Relaxed structures: Fm-3m VN(100) on Cm AlGa3N4(010) [wurtzite (11-20)]

13 cells of VN(100) on 2 of AlGa3N4(010), with [05-1] along [101]; the film is strained by +4.8% and −1.7% in the plane and −0.5% along its normal. The learned potential PET-MAD placed the film on the substrate, for up to three pairs of terminations. DFT then relaxed up to 6 Å on each side of the interface, with the rest of the substrate held and the rest of the film rigid, and the same atoms of each slab alone.

The strained slab of Fm-3m VN(100) alone (78 N and 78 V atoms), relaxed in r2SCAN+rVV10:
156
Lattice="0.0009 10.2742 0 -10.9508 0 0 0 0 24" pbc="T T F"
N -4.056 1.311 6.793
N -6.542 2.912 6.823
N -2.505 3.724 6.823
N -9.03 4.459 6.809
N -5.013 5.286 6.834
N -0.638 5.953 6.826
N -3.175 7.551 6.76
N -5.634 9.232 6.789
N -8.099 0.5 6.884
N -10.898 2.096 6.893
N -7.446 6.922 6.859
N -10.114 8.457 6.872
N -1.665 9.977 6.878
V -10.762 0.082 7.096
V -5.979 0.959 7.097
V -2.224 1.856 7.059
V -8.419 2.423 7.099
V -4.512 3.315 7.116
V -10.927 4.122 7.082
V -7.113 4.942 7.082
V -3.034 5.572 7.091
V -9.598 6.524 7.091
V -5.174 7.279 7.093
V -1.123 7.851 7.084
V -7.552 8.887 7.103
V -3.652 9.479 7.082
V -8.206 0.6 8.925
V -4.1 1.339 8.91
V -0.056 1.97 8.889
V -6.817 2.817 8.893
V -2.554 3.679 8.948
V -9.13 4.504 8.918
V -4.788 5.314 8.934
V -0.57 6.117 8.873
V -7.554 6.804 8.902
V -3.402 7.592 8.875
V -10.15 8.358 8.947
V -5.815 9.214 8.912
V -1.428 10.108 8.924
N -10.329 0.098 9.009
N -6.158 0.925 9.025
N -2.079 1.721 8.974
N -8.85 2.501 8.987
N -4.619 3.3 8.998
N -0.309 4.056 8.951
N -7.046 4.845 8.985
N -2.753 5.675 9
N -5.447 7.221 8.994
N -1.256 8.028 8.968
N -7.904 8.827 8.97
N -3.682 9.608 8.97
N -9.54 6.462 9.051
N -8.2 0.506 10.986
N -3.976 1.291 10.98
N -10.822 2.104 10.983
N -6.649 2.891 10.99
V -4.522 3.233 11.031
N -2.415 3.698 11.001
N -9.145 4.468 10.997
N -4.888 5.254 10.992
N -0.61 6.049 10.969
N -7.362 6.831 10.983
N -3.247 7.626 10.973
V -1.16 7.97 11.015
N -9.991 8.432 11.01
N -5.768 9.243 10.994
N -1.526 9.992 10.981
V -10.193 0.185 11.097
V -5.961 1.008 11.13
V -1.867 1.739 11.085
V -8.785 2.423 11.053
V -0.186 4.124 11.085
V -6.852 4.878 11.109
V -2.599 5.722 11.117
V -9.342 6.51 11.124
V -5.279 7.28 11.087
V -7.82 8.8 11.073
V -3.505 9.617 11.109
N -10.582 0.101 13.03
V -8.476 0.497 13.03
N -6.37 0.892 13.03
V -4.264 1.287 13.03
N -2.158 1.682 13.03
V -0.052 2.077 13.03
N -8.897 2.472 13.03
V -6.791 2.868 13.03
N -4.685 3.263 13.03
V -2.579 3.658 13.03
N -0.473 4.053 13.03
V -9.318 4.448 13.03
N -7.212 4.843 13.03
V -5.106 5.239 13.03
N -3 5.634 13.03
V -0.894 6.029 13.03
N -9.739 6.424 13.03
V -7.633 6.819 13.03
N -5.527 7.214 13.03
V -3.421 7.609 13.03
N -1.315 8.005 13.03
V -10.16 8.4 13.03
N -8.054 8.795 13.03
V -5.948 9.19 13.03
N -3.842 9.585 13.03
V -1.736 9.98 13.03
N -8.315 0.518 15.045
N -4.103 1.308 15.045
N -10.842 2.098 15.045
N -6.63 2.889 15.045
N -2.418 3.679 15.045
N -9.157 4.469 15.045
N -4.945 5.26 15.045
N -0.733 6.05 15.045
N -7.472 6.84 15.045
N -3.26 7.631 15.045
N -9.999 8.421 15.045
N -5.787 9.211 15.045
N -1.575 10.002 15.045
V -10.376 0.133 15.126
V -6.164 0.923 15.126
V -1.952 1.713 15.126
V -8.691 2.503 15.126
V -4.48 3.294 15.126
V -0.268 4.084 15.126
V -7.006 4.874 15.126
V -2.795 5.665 15.126
V -9.533 6.455 15.126
V -5.322 7.245 15.126
V -1.109 8.036 15.126
V -7.848 8.826 15.126
V -3.636 9.616 15.126
V -8.569 0.49 16.931
V -4.358 1.28 16.931
V -0.146 2.071 16.931
V -6.885 2.861 16.931
V -2.673 3.651 16.931
V -9.412 4.442 16.931
V -5.2 5.232 16.931
V -0.988 6.022 16.931
V -7.726 6.813 16.931
V -3.515 7.603 16.931
V -10.254 8.393 16.931
V -6.042 9.184 16.931
V -1.83 9.974 16.931
N -10.6 0.104 17.164
N -6.388 0.894 17.164
N -2.176 1.684 17.164
N -8.915 2.475 17.164
N -4.703 3.265 17.164
N -0.491 4.055 17.164
N -7.23 4.846 17.164
N -3.018 5.636 17.164
N -9.757 6.426 17.164
N -5.545 7.217 17.164
N -1.333 8.007 17.164
N -8.072 8.797 17.164
N -3.86 9.588 17.164
